Relaxed crystal structures

Li2LaGeN3 (C2/m), relaxed in HSE06:
{"group": "C2/m", "cell": {"a": 7.408, "b": 9.642, "c": 5.903, "beta": 78.99}, "sites": [["La", "4g", 0, 0.2877, 0], ["Ge", "4i", 0.3505, 0, 0.6593], ["Li", "8j", 0.2872, 0.3435, 0.5878], ["N", "4i", 0.6055, 0, 0.6825], ["N", "8j", 0.2435, 0.1658, 0.7544]]}

Li4CaLa2Al2N6 (C2/m), relaxed in HSE06:
{"group": "C2/m", "cell": {"a": 6.314, "b": 10.466, "c": 5.77, "beta": 87.05}, "sites": [["La", "4g", 0, 0.3242, 0], ["Ca", "2a", 0, 0, 0], ["Al", "4i", 0.3249, 0, 0.6217], ["Li", "8j", 0.3368, 0.3288, 0.6058], ["N", "4i", 0.6274, 0, 0.7071], ["N", "8j", 0.1862, 0.1515, 0.7458]]}

Rb2LiLaH6 (Fm-3m), relaxed in HSE06:
{"group": "Fm-3m", "cell": {"a": 9.038}, "sites": [["La", "4a", 0, 0, 0], ["Li", "4b", 0.5, 0.5, 0.5], ["Rb", "8c", 0.25, 0.25, 0.25], ["H", "24e", 0.2594, 0, 0]]}

LaH3 (Pm-3m), relaxed in HSE06:
{"group": "Pm-3m", "cell": {"a": 4.626}, "sites": [["La", "1a", 0, 0, 0], ["H", "3d", 0.5, 0, 0]]}

La2NH3 (Pn-3m), relaxed in HSE06:
{"group": "Pn-3m", "origin": 2, "cell": {"a": 5.688}, "sites": [["La", "4b", 0, 0, 0], ["N", "2a", 0.25, 0.25, 0.25], ["H", "6d", 0.25, 0.75, 0.75]]}

Ca4LaO4N (I4/m), relaxed in HSE06:
{"group": "I4/m", "cell": {"a": 7.778, "c": 4.941}, "sites": [["La", "2a", 0, 0, 0], ["N", "2b", 0, 0, 0.5], ["Ca", "8h", 0.1995, 0.4044, 0], ["O", "8h", 0.3038, 0.0991, 0]]}

LaMg2PN4 (P3121), relaxed in r2SCAN:
{"group": "P3_121", "cell": {"a": 5.224, "c": 12.828}, "sites": [["La", "3a", 0.446, 0, "1/3"], ["P", "3b", 0.2651, 0, "5/6"], ["Mg", "6c", 0.6813, 0.5934, 0.2442], ["N", "6c", 0.9667, 0.4343, 0.2709], ["N", "6c", 0.3008, 0.2319, 0.1736]]}

LaMgAlSiN4 (P31), relaxed in r2SCAN:
{"group": "P3_1", "cell": {"a": 5.189, "c": 12.751}, "sites": [["La", "3a", 0.4265, 0.0007, 0.3333], ["Si", "3a", 0.2806, 0.0098, 0.8345], ["Mg", "3a", 0.6631, 0.5868, 0.2443], ["Al", "3a", 0.5898, 0.6654, 0.7545], ["N", "3a", 0.9574, 0.4334, 0.2837], ["N", "3a", 0.4799, 0.9599, 0.7322], ["N", "3a", 0.2934, 0.2075, 0.1656], ["N", "3a", 0.2622, 0.3398, 0.8256]]}

LaMgBePN4 (P31), relaxed in r2SCAN:
{"group": "P3_1", "cell": {"a": 5.023, "c": 12.369}, "sites": [["La", "3a", 0.416, -0.0152, 0.3333], ["P", "3a", 0.279, 0.0068, 0.8352], ["Mg", "3a", 0.6748, 0.589, 0.2431], ["Be", "3a", 0.5987, 0.6676, 0.7537], ["N", "3a", 0.9706, 0.4257, 0.2846], ["N", "3a", 0.4805, 0.9591, 0.7379], ["N", "3a", 0.2839, 0.202, 0.1644], ["N", "3a", 0.2727, 0.3336, 0.823]]}

LaBe2PN4 (P3121), relaxed in r2SCAN:
{"group": "P3_121", "cell": {"a": 4.888, "c": 11.946}, "sites": [["La", "3a", 0.4018, 0, "1/3"], ["P", "3b", 0.2883, 0, "5/6"], ["Be", "6c", 0.6398, 0.583, 0.2482], ["N", "6c", 0.946, 0.4654, 0.277], ["N", "6c", 0.3173, 0.2448, 0.1679]]}

La3Mg2Be4P3N12 (C2), relaxed in HSE06:
{"group": "C2", "cell": {"a": 8.516, "b": 4.885, "c": 12.83, "beta": 88.14}, "sites": [["La", "2a", 0, 0.405, 0], ["La", "4c", 0.2074, 0.7632, 0.3463], ["P", "2b", 0, 0.2585, 0.5], ["P", "4c", 0.8546, 0.839, 0.1765], ["Mg", "4c", 0.0455, 0.3298, 0.2362], ["Be", "4c", 0.7039, 0.3609, 0.1253], ["Be", "4c", 0.3317, 0.2316, 0.4221], ["N", "4c", 0.2742, 0.2811, 0.2943], ["N", "4c", 0.7395, 0.6845, 0.0945], ["N", "4c", 0.0369, 0.7256, 0.1664], ["N", "4c", 0.8578, 0.1743, 0.1596], ["N", "4c", 0.475, -0.0394, 0.3987], ["N", "4c", 0.1581, 0.055, 0.4969]]}

La6Mg5Be7P6N24 (P1), relaxed in HSE06:
{"group": "P1", "cell": {"a": 10.027, "b": 5.041, "c": 12.221, "alpha": 91.26, "beta": 88.26, "gamma": 119.13}, "sites": [["La", "1a", 0.208, 0.9848, 0.3333], ["La", "1a", 0.691, 1.0306, 0.3341], ["La", "1a", -0.0086, 0.4701, 0.6733], ["La", "1a", 0.4879, 0.4663, 0.6744], ["La", "1a", 0.2906, 0.5717, 0.0353], ["La", "1a", 0.7256, 0.6251, -0.005], ["P", "1a", 0.1092, 0.0415, 0.84], ["P", "1a", 0.6221, 0.0503, 0.8414], ["P", "1a", 0.4935, 0.2543, 0.1815], ["P", "1a", 0.9849, 0.2818, 0.1813], ["P", "1a", 0.3555, 0.7508, 0.5094], ["P", "1a", 0.8511, 0.7523, 0.5049], ["Be", "1a", 0.3595, 0.6189, 0.2931], ["Mg", "1a", 0.8553, 0.6665, 0.2449], ["Mg", "1a", 0.1918, 0.1224, 0.5768], ["Mg", "1a", 0.6919, 0.1111, 0.5846], ["Mg", "1a", 0.3947, 0.1637, 0.9023], ["Mg", "1a", 0.9614, 0.4233, 0.9254], ["Be", "1a", 0.2753, 0.6906, 0.7655], ["Be", "1a", 0.7774, 0.6968, 0.7531], ["Be", "1a", 0.0992, 0.9071, 0.079], ["Be", "1a", 0.7223, 1.1239, 0.0939], ["Be", "1a", 0.0149, 0.4186, 0.4284], ["Be", "1a", 0.5279, 0.4427, 0.4249], ["N", "1a", 0.4673, 0.4484, 0.2861], ["N", "1a", 0.9721, 0.4349, 0.2966], ["N", "1a", 0.2733, 0.5785, 0.6257], ["N", "1a", 0.7678, 0.5685, 0.6192], ["N", "1a", 0.175, 0.0264, 0.9589], ["N", "1a", 0.7164, 0.1029, 0.9585], ["N", "1a", 0.2246, 0.9973, 0.7484], ["N", "1a", 0.7148, 0.9759, 0.7436], ["N", "1a", 0.0235, 0.5372, 0.086], ["N", "1a", 0.4574, 0.3423, 0.0633], ["N", "1a", 0.2414, 0.5377, 0.4094], ["N", "1a", 0.7333, 0.5701, 0.404], ["N", "1a", 0.1035, 0.1451, 0.178], ["N", "1a", 0.6701, 0.3155, 0.1728], ["N", "1a", 0.3892, 0.1077, 0.5031], ["N", "1a", 0.8881, 0.112, 0.5074], ["N", "1a", 0.4384, 0.7815, 0.8516], ["N", "1a", 0.9328, 0.7547, 0.8301], ["N", "1a", 0.1186, 0.3743, 0.8296], ["N", "1a", 0.6142, 0.3632, 0.8206], ["N", "1a", 0.3851, 0.8921, 0.2126], ["N", "1a", 0.8177, 0.9827, 0.1566], ["N", "1a", 0.0186, 0.754, 0.4946], ["N", "1a", 0.5216, 0.7552, 0.4967]]}

LaMgBePN4 (P1), relaxed in HSE06:
{"group": "P1", "cell": {"a": 4.944, "b": 4.914, "c": 13.013, "alpha": 89.35, "beta": 90.17, "gamma": 119.8}, "sites": [["La", "1a", 0.405, 0, 0], ["La", "1a", 0.9811, 0.4397, 0.3383], ["La", "1a", 0.5408, 0.5761, 0.6568], ["P", "1a", 0.2483, 0.0099, 0.4959], ["P", "1a", 0.6951, 0.7195, 0.1739], ["P", "1a", 0.9777, 0.2814, 0.8295], ["Mg", "1a", 0.3811, 0.1056, 0.2329], ["Mg", "1a", 0.2704, 0.902, 0.7662], ["Mg", "1a", 0.8783, 0.3047, 0.5651], ["Be", "1a", 0.0652, 0.4164, 0.1216], ["Be", "1a", 0.6496, 0.5824, 0.8778], ["Be", "1a", 0.5664, 0.6726, 0.4196], ["N", "1a", 0.5586, 0.5612, 0.2887], ["N", "1a", 0.0008, 0.4408, 0.7155], ["N", "1a", 0.4243, 0.4892, 0.0922], ["N", "1a", 0.9306, 0.5043, 0.913], ["N", "1a", 0.766, 0.0857, 0.1652], ["N", "1a", 0.6825, 0.9147, 0.8346], ["N", "1a", 0.0323, 0.7263, 0.1583], ["N", "1a", 0.3073, 0.275, 0.8457], ["N", "1a", 0.4498, 0.9648, 0.4025], ["N", "1a", 0.4159, 0.0259, 0.607], ["N", "1a", 0.2468, 0.3434, 0.4836], ["N", "1a", 0.8829, 0.7173, 0.4938]]}
